Relaxed structures: Pm-3m HfIr3(110) on Fm-3m LaN(100)

2 cells of HfIr3(110) on 3 of LaN(100), with [001] along [011]; the film is strained by +1.1% and −4.7% in the plane and +1.8% along its normal. The learned potential PET-MAD placed the film on the substrate, for up to three pairs of terminations. DFT then relaxed up to 6 Å on each side of the interface, with the rest of the substrate held and the rest of the film rigid, and the same atoms of each slab alone.

The interface (10 Hf, 30 Ir, 27 La and 27 N atoms), relaxed in r2SCAN+rVV10:
94
Lattice="3.7406 0 0 0 11.2218 0 0 0 50.4" pbc="T T F"
La 0.002 0.002 7.455
N 1.864 1.858 7.549
La 0.002 3.743 7.455
N 1.864 5.598 7.549
La 0.002 7.484 7.455
N 1.864 9.339 7.549
N 3.737 0.003 9.901
N 3.737 3.743 9.901
N 3.737 7.484 9.901
La 1.873 1.87 9.982
La 1.873 5.611 9.982
La 1.873 9.352 9.982
La 0 0 12.576
N 1.87 1.87 12.576
La 0 3.741 12.576
N 1.87 5.611 12.576
La 0 7.481 12.576
N 1.87 9.351 12.576
N 0 0 15.221
La 1.87 1.87 15.221
N 0 3.741 15.221
La 1.87 5.611 15.221
N 0 7.481 15.221
La 1.87 9.351 15.221
La 0 0 17.866
N 1.87 1.87 17.866
La 0 3.741 17.866
N 1.87 5.611 17.866
La 0 7.481 17.866
N 1.87 9.351 17.866
N 0 0 20.511
La 1.87 1.87 20.511
N 0 3.741 20.511
La 1.87 5.611 20.511
N 0 7.481 20.511
La 1.87 9.351 20.511
La 0 0 23.157
N 1.87 1.87 23.157
La 0 3.741 23.157
N 1.87 5.611 23.157
La 0 7.481 23.157
N 1.87 9.351 23.157
La 1.87 1.869 25.741
La 1.87 5.618 25.75
N 0.001 7.482 25.726
La 1.87 9.341 25.75
N 0.001 0.061 25.839
N 0.001 3.682 25.839
N 1.871 5.685 28.248
N 1.871 9.272 28.248
La 0 7.479 28.294
La 0 3.885 28.403
La 0 11.073 28.403
N 1.871 1.867 28.915
Ir 1.87 5.875 30.3
Ir 1.87 9.08 30.3
Ir 1.87 0.564 30.497
Ir 1.87 3.169 30.497
Hf 0 7.477 31.749
Ir 0 4.659 31.78
Ir 0 10.296 31.78
Hf 0 1.866 32.006
Ir 1.87 6.075 33.197
Ir 1.87 8.879 33.197
Ir 1.87 0.431 33.296
Ir 1.87 3.301 33.296
Ir 0 7.477 34.608
Ir 0 1.866 34.686
Hf 0 4.697 34.679
Hf 0 10.256 34.679
Ir 1.871 0.464 36.079
Ir 1.87 3.267 36.083
Ir 1.871 6.075 36.079
Ir 1.87 8.878 36.083
Hf 0 1.865 37.495
Ir 0 4.671 37.494
Hf 0 7.476 37.495
Ir 0 10.282 37.494
Ir 1.87 0.472 38.906
Ir 1.871 3.258 38.904
Ir 1.87 6.083 38.906
Ir 1.871 8.869 38.904
Hf 3.74 4.67 40.303
Hf 3.74 10.281 40.303
Ir 0.002 1.864 40.357
Ir 0.002 7.475 40.357
Ir 1.871 0.46 41.766
Ir 1.872 3.268 41.77
Ir 1.871 6.07 41.766
Ir 1.872 8.878 41.77
Hf 0 1.863 43.05
Hf 0 7.474 43.05
Ir 0.002 4.667 43.051
Ir 0.002 10.278 43.051

The strained slab of Pm-3m HfIr3(110) alone (10 Hf and 30 Ir atoms), relaxed in r2SCAN+rVV10:
40
Lattice="3.7406 0 0 0 11.2218 0 0 0 25.6" pbc="T T F"
Ir 1.869 0.456 6.526
Ir 1.869 3.27 6.526
Ir 1.869 6.067 6.526
Ir 1.869 8.88 6.526
Hf 3.74 1.863 7.823
Hf 3.74 7.474 7.823
Ir 3.739 4.668 7.851
Ir 3.739 10.279 7.851
Ir 1.869 0.46 9.246
Ir 1.869 3.266 9.247
Ir 1.869 6.071 9.246
Ir 1.869 8.877 9.247
Ir 3.739 1.863 10.66
Hf 3.739 4.668 10.677
Ir 3.739 7.474 10.66
Hf 3.74 10.279 10.677
Ir 1.869 0.461 12.069
Ir 1.869 3.264 12.072
Ir 1.869 6.072 12.069
Ir 1.869 8.875 12.072
Hf 3.74 1.862 13.484
Ir 3.74 4.668 13.483
Hf 3.74 7.473 13.484
Ir 3.74 10.279 13.483
Ir 1.869 0.469 14.895
Ir 1.87 3.255 14.893
Ir 1.869 6.08 14.895
Ir 1.87 8.866 14.893
Ir 0.001 1.861 16.347
Hf 3.738 4.667 16.292
Ir 0.001 7.472 16.347
Hf 3.738 10.278 16.292
Ir 1.87 0.456 17.755
Ir 1.871 3.264 17.759
Ir 1.87 6.067 17.755
Ir 1.871 8.875 17.759
Hf 3.74 1.86 19.039
Ir 0 4.664 19.04
Hf 3.74 7.471 19.039
Ir 0 10.275 19.04

The interface (10 Hf, 30 Ir, 27 La and 27 N atoms), relaxed in r2SCAN+rVV10:
94
Lattice="3.7406 0 0 0 11.2218 0 0 0 50.4" pbc="T T F"
La 0.002 0.002 7.389
La 0.002 3.743 7.389
La 0.002 7.484 7.389
N 1.864 1.858 7.482
N 1.864 5.598 7.482
N 1.864 9.339 7.482
N 3.737 0.003 9.834
N 3.737 3.743 9.834
N 3.737 7.484 9.834
La 1.873 1.87 9.915
La 1.873 5.611 9.915
La 1.873 9.352 9.915
La 0 0 12.51
N 1.87 1.87 12.51
La 0 3.741 12.51
N 1.87 5.611 12.51
La 0 7.481 12.51
N 1.87 9.351 12.51
N 0 0 15.155
La 1.87 1.87 15.155
N 0 3.741 15.155
La 1.87 5.611 15.155
N 0 7.481 15.155
La 1.87 9.351 15.155
La 0 0 17.8
N 1.87 1.87 17.8
La 0 3.741 17.8
N 1.87 5.611 17.8
La 0 7.481 17.8
N 1.87 9.351 17.8
N 0 0 20.445
La 1.87 1.87 20.445
N 0 3.741 20.445
La 1.87 5.611 20.445
N 0 7.481 20.445
La 1.87 9.351 20.445
La 0 0 23.09
N 1.87 1.87 23.09
La 0 3.741 23.09
N 1.87 5.611 23.09
La 0 7.481 23.09
N 1.87 9.351 23.09
La 1.871 9.35 25.631
N 3.74 0.012 25.688
N 3.74 7.469 25.688
La 1.872 1.887 25.754
La 1.872 5.59 25.754
N 0 3.74 25.879
La 0 7.59 28.182
N 1.87 9.348 28.154
La 0 11.107 28.182
N 1.869 1.638 28.418
N 1.869 5.836 28.418
La 0.004 3.738 28.53
Ir 1.872 9.347 30.231
Hf 1.871 1.075 30.514
Hf 1.871 6.397 30.514
Ir 1.872 3.736 30.811
Ir 0.001 7.985 31.803
Ir 0.001 10.708 31.803
Ir 0.001 2.32 31.97
Ir 0.001 5.151 31.97
Ir 1.872 0.896 33.323
Ir 1.872 6.575 33.323
Hf 1.872 9.346 33.318
Hf 1.872 3.735 33.484
Ir 0.001 7.956 34.742
Ir 0.001 10.736 34.742
Ir 0.001 2.303 34.778
Ir 0.001 5.168 34.778
Hf 1.872 0.929 36.184
Ir 1.872 3.735 36.183
Hf 1.872 6.54 36.184
Ir 1.872 9.346 36.183
Ir 0.001 2.334 37.595
Ir 0.001 5.137 37.598
Ir 0.001 7.945 37.595
Ir 0.001 10.748 37.598
Ir 1.874 0.93 38.992
Hf 1.87 3.737 39.001
Ir 1.874 6.541 38.992
Hf 1.87 9.348 39.001
Ir 0.002 2.325 40.406
Ir 0.001 5.145 40.405
Ir 0.002 7.936 40.406
Ir 0.001 10.756 40.405
Hf 1.872 0.932 41.824
Hf 1.872 6.543 41.824
Ir 1.875 3.737 41.852
Ir 1.875 9.348 41.852
Ir 0.002 2.363 43.104
Ir 0.004 5.111 43.107
Ir 0.002 7.973 43.104
Ir 0.004 10.722 43.107

The strained slab of Pm-3m HfIr3(110) alone (10 Hf and 30 Ir atoms), relaxed in r2SCAN+rVV10:
40
Lattice="3.7406 0 0 0 11.2218 0 0 0 25.6" pbc="T T F"
Hf 1.872 0.927 6.549
Hf 1.872 6.538 6.549
Ir 1.872 3.733 6.574
Ir 1.872 9.344 6.574
Ir 0.002 2.344 7.823
Ir 0.002 5.122 7.823
Ir 0.002 7.954 7.823
Ir 0.002 10.733 7.823
Ir 1.872 0.927 9.243
Ir 1.872 6.538 9.243
Hf 1.872 3.733 9.322
Hf 1.872 9.344 9.322
Ir 0.002 2.327 10.7
Ir 0.002 5.138 10.701
Ir 0.002 7.938 10.7
Ir 0.002 10.749 10.701
Hf 1.872 0.927 12.118
Ir 1.872 3.733 12.117
Hf 1.872 6.538 12.118
Ir 1.872 9.344 12.117
Ir 0.002 2.332 13.529
Ir 0.002 5.135 13.533
Ir 0.002 7.942 13.529
Ir 0.002 10.746 13.533
Ir 1.875 0.928 14.927
Hf 1.871 3.734 14.935
Ir 1.875 6.539 14.927
Hf 1.871 9.345 14.935
Ir 0.003 2.323 16.34
Ir 0.002 5.143 16.339
Ir 0.003 7.934 16.34
Ir 0.002 10.754 16.339
Hf 1.873 0.93 17.759
Ir 1.876 3.735 17.787
Hf 1.873 6.541 17.759
Ir 1.876 9.346 17.787
Ir 0.003 2.36 19.039
Ir 0.005 5.108 19.041
Ir 0.003 7.971 19.039
Ir 0.005 10.719 19.041
